Relaxed surfaces of NbCr2O3 (P4/mmm)

Miller indices refer to the conventional cell with roughly a = 4.1 Å, c = 4.1 Å. A slab's termination, or an adsorbate's site, needn't be the most stable one. Unless it was free, the lattice is the bulk crystal's, which may come from another functional.

A (001) slab (6 Cr, 3 Nb and 9 O atoms), relaxed in r2SCAN with the first 6 atoms held:
18
Lattice="4.047 0 0 0 4.047 0 0 0 24.8129" pbc="T T F"
O 0 0 11.403
Cr 2.023 0 11.403
Cr 0 2.023 11.403
O 2.023 0 13.41
O 0 2.023 13.41
Nb 2.023 2.023 13.41
O 0 0 7.001
Cr 2.023 0 7.213
Cr 0 2.023 7.213
O 2.023 0 9.397
O 0 2.023 9.397
Nb 2.023 2.023 9.425
O 0 0 15.373
Cr 2.023 0 15.431
Cr 0 2.023 15.431
Nb 2.023 2.023 17.28
O 2.023 0 17.382
O 0 2.023 17.383

A (111) slab (20 Cr, 10 Nb and 30 O atoms), relaxed in r2SCAN:
60
Lattice="5.7233 0 0 0 9.8579 0 0 0 26.4298" pbc="T T F"
O 1.416 0.354 7.546
O 5.716 7.846 7.539
O 2.92 2.983 7.57
Cr 5.139 9.58 8.32
Cr 2.359 4.706 8.354
Cr 1.675 8.417 8.392
Nb 2.404 1.48 8.639
Cr 4.575 3.567 8.562
O 1.66 6.445 8.84
Nb 5.303 6.44 8.831
O 4.459 1.47 8.928
O 1.168 2.415 9.737
O 3.956 7.391 9.782
O 2.582 9.642 9.808
O 5.537 4.703 9.852
Nb 5.328 1.54 10.82
Nb 2.439 6.454 10.782
Cr 1.065 8.921 10.95
Cr 1.187 3.948 10.987
Cr 3.965 4.037 10.984
Cr 3.993 8.917 10.963
O 3.9 0.761 12.022
O 1.065 5.663 12.047
O 1.029 0.856 12.067
O 2.565 3.195 12.115
O 3.89 5.802 12.063
O 5.393 8.157 12.116
Cr 3.95 2.377 13.239
Nb 5.326 4.88 13.244
Cr 1.085 7.319 13.226
Cr 3.95 7.382 13.249
Nb 2.453 9.809 13.243
Cr 1.085 2.44 13.261
O 5.393 1.602 14.372
O 3.89 3.957 14.425
O 1.065 4.096 14.44
O 2.565 6.564 14.372
O 1.029 8.903 14.42
O 3.9 8.999 14.465
Cr 1.065 0.838 15.537
Cr 3.993 0.842 15.524
Cr 3.965 5.723 15.503
Cr 1.186 5.811 15.5
Nb 2.439 3.306 15.705
Nb 5.328 8.22 15.667
O 5.537 5.057 16.635
O 2.582 0.118 16.68
O 3.955 2.368 16.706
O 1.168 7.344 16.75
O 1.659 3.314 17.647
O 4.458 8.29 17.559
Nb 5.302 3.32 17.656
Nb 2.403 8.279 17.849
Cr 4.574 6.192 17.926
Cr 1.673 1.342 18.095
Cr 2.357 5.053 18.134
Cr 5.137 0.179 18.168
O 5.714 1.913 18.949
O 2.919 6.776 18.918
O 1.416 9.405 18.941

A (212) slab (16 Cr, 8 Nb and 24 O atoms, net moment 1.5 μB), relaxed in r2SCAN with the first 18 atoms held:
48
Lattice="5.6994 0 0 -2.8736 8.5809 0 0 0 26.2036" pbc="T T F"
O 1.365 2.366 11.422
O 4.215 2.366 11.422
Cr -0.072 6.656 11.422
Cr 1.365 0.457 12.094
Nb 4.215 0.457 12.094
O 2.778 4.748 12.094
Cr -0.072 2.839 12.766
O -1.509 7.129 12.766
O 1.341 7.129 12.766
O 2.778 0.93 13.438
Cr -1.509 5.221 13.438
Nb 1.341 5.221 13.438
O 1.341 3.312 14.11
O 4.191 3.312 14.11
Cr 2.754 7.603 14.11
Nb 1.341 1.403 14.782
Cr 4.191 1.403 14.782
O -0.096 5.694 14.782
O 2.646 4.248 7.266
Cr 5.414 0.669 7.465
Cr 4.07 3.086 8.025
Nb 1.295 3.176 8.097
O 1.47 1.284 8.584
Cr 2.545 5.7 8.651
O 4.14 1.277 8.793
O -0.048 3.805 9.349
Nb -1.523 8.049 9.478
Cr 1.273 8.006 9.465
O -1.415 6.152 9.996
Cr 2.751 1.866 10.069
O 1.328 6.151 10.134
Cr 1.379 4.241 10.721
Nb 4.21 4.274 10.733
O 2.827 8.568 10.777
Cr 2.773 3.907 15.312
O -1.562 8.058 15.421
O 1.42 8.094 15.484
O -0.133 1.832 16.065
Cr 1.292 6.156 16.149
Nb -1.617 6.222 16.181
O 1.384 4.246 16.771
O 4.021 4.23 16.863
Cr 4.772 0.087 17.278
Cr -0.119 3.119 17.422
O 2.668 6.855 17.391
Nb 2.692 2.612 17.457
O 4.244 1.83 18.217
O 1.199 2.231 18.452

A (100) slab (12 Cr, 6 Nb and 18 O atoms, net moment 1.7 μB), relaxed in r2SCAN:
36
Lattice="5.6994 0 0 -0.0478 5.6992 0 0 0 26.9209" pbc="T T F"
O 4.02 1.41 7.339
O 1.279 4.392 7.339
Cr 2.676 0.048 7.389
Nb 4.26 1.654 9.124
Nb 1.036 4.15 9.124
O 5.522 0.053 9.377
O 2.648 2.901 9.377
Cr 1.366 1.348 9.58
Cr 3.929 4.458 9.577
O 4.102 1.495 11.386
O 1.194 4.309 11.386
Cr 2.672 0.052 11.479
O 1.245 1.467 11.51
Cr 5.497 2.902 11.487
O 4.051 4.337 11.512
O 5.522 0.052 13.46
Cr 1.235 1.477 13.461
Nb 4.085 1.477 13.46
O 2.648 2.902 13.46
Nb 1.211 4.327 13.461
Cr 4.061 4.327 13.46
Cr 2.671 0.053 15.434
O 1.225 1.487 15.409
Cr 5.498 2.901 15.442
O 4.071 4.316 15.411
O 4.067 1.459 15.535
O 1.229 4.344 15.535
Cr 1.104 1.608 17.344
Cr 4.192 4.197 17.341
O 5.521 0.052 17.544
O 2.649 2.903 17.544
Nb 3.91 1.301 17.797
Nb 1.387 4.504 17.797
Cr 5.502 2.898 19.532
O 4.152 1.543 19.582
O 1.146 4.259 19.582
